Relaxed crystal structures

Na4Pt3O8 (R-3m), relaxed in r2SCAN:
{"group": "R-3m", "cell": {"a": 6.211, "c": 16.969}, "sites": [["Na", "3a", 0, 0, 0], ["Na", "3b", 0, 0, 0.5], ["Na", "6c", 0, 0, 0.3544], ["Pt", "9d", 0.5, 0, 0.5], ["O", "6c", 0, 0, 0.2224], ["O", "18h", 0.1523, 0.8477, 0.1012]]}

NaAu3O4 (C2/m), relaxed in r2SCAN:
{"group": "C2/m", "cell": {"a": 11.037, "b": 3.038, "c": 7.275, "beta": 99.1}, "sites": [["Na", "2a", 0, 0, 0], ["Au", "2c", 0, 0, 0.5], ["Au", "4i", 0.2588, 0, 0.2246], ["O", "4i", 0.8821, 0, 0.2567], ["O", "4i", 0.6399, 0, 0.1763]]}

Na5AgO4F2 (C2/m), no spin, relaxed in r2SCAN:
{"group": "C2/m", "cell": {"a": 5.981, "b": 9.471, "c": 5.834, "beta": 113.99}, "sites": [["Na", "2a", 0, 0, 0], ["Na", "4g", 0, 0.3309, 0], ["Na", "4h", 0, 0.1566, 0.5], ["Ag", "2d", 0, 0.5, 0.5], ["O", "8j", 0.2147, 0.3513, 0.7132], ["F", "4i", 0.7661, 0, 0.2174]]}
